Relaxed crystal structures

Hf27N26 (Fm-3m), no spin, relaxed in r2SCAN:
{"group": "Fm-3m", "cell": {"a": 13.576}, "sites": [["Hf", "24e", 0.1639, 0, 0], ["Hf", "32f", 0.1638, 0.1638, 0.1638], ["Hf", "48i", 0.5, 0.1655, 0.1655], ["Hf", "4b", 0.5, 0.5, 0.5], ["N", "48h", 0, 0.1697, 0.1697], ["N", "24e", 0.3325, 0, 0], ["N", "32f", 0.3317, 0.3317, 0.3317]]}

EuHfN2 (R-3m), relaxed in r2SCAN:
{"group": "R-3m", "cell": {"a": 3.314, "c": 17.204}, "sites": [["Eu", "3a", 0, 0, 0], ["Hf", "3b", 0, 0, 0.5], ["N", "6c", 0, 0, 0.236]]}

GdHfN2 (R-3m), relaxed in r2SCAN:
{"group": "R-3m", "cell": {"a": 3.311, "c": 16.65}, "sites": [["Gd", "3a", 0, 0, 0], ["Hf", "3b", 0, 0, 0.5], ["N", "6c", 0, 0, 0.2397]]}
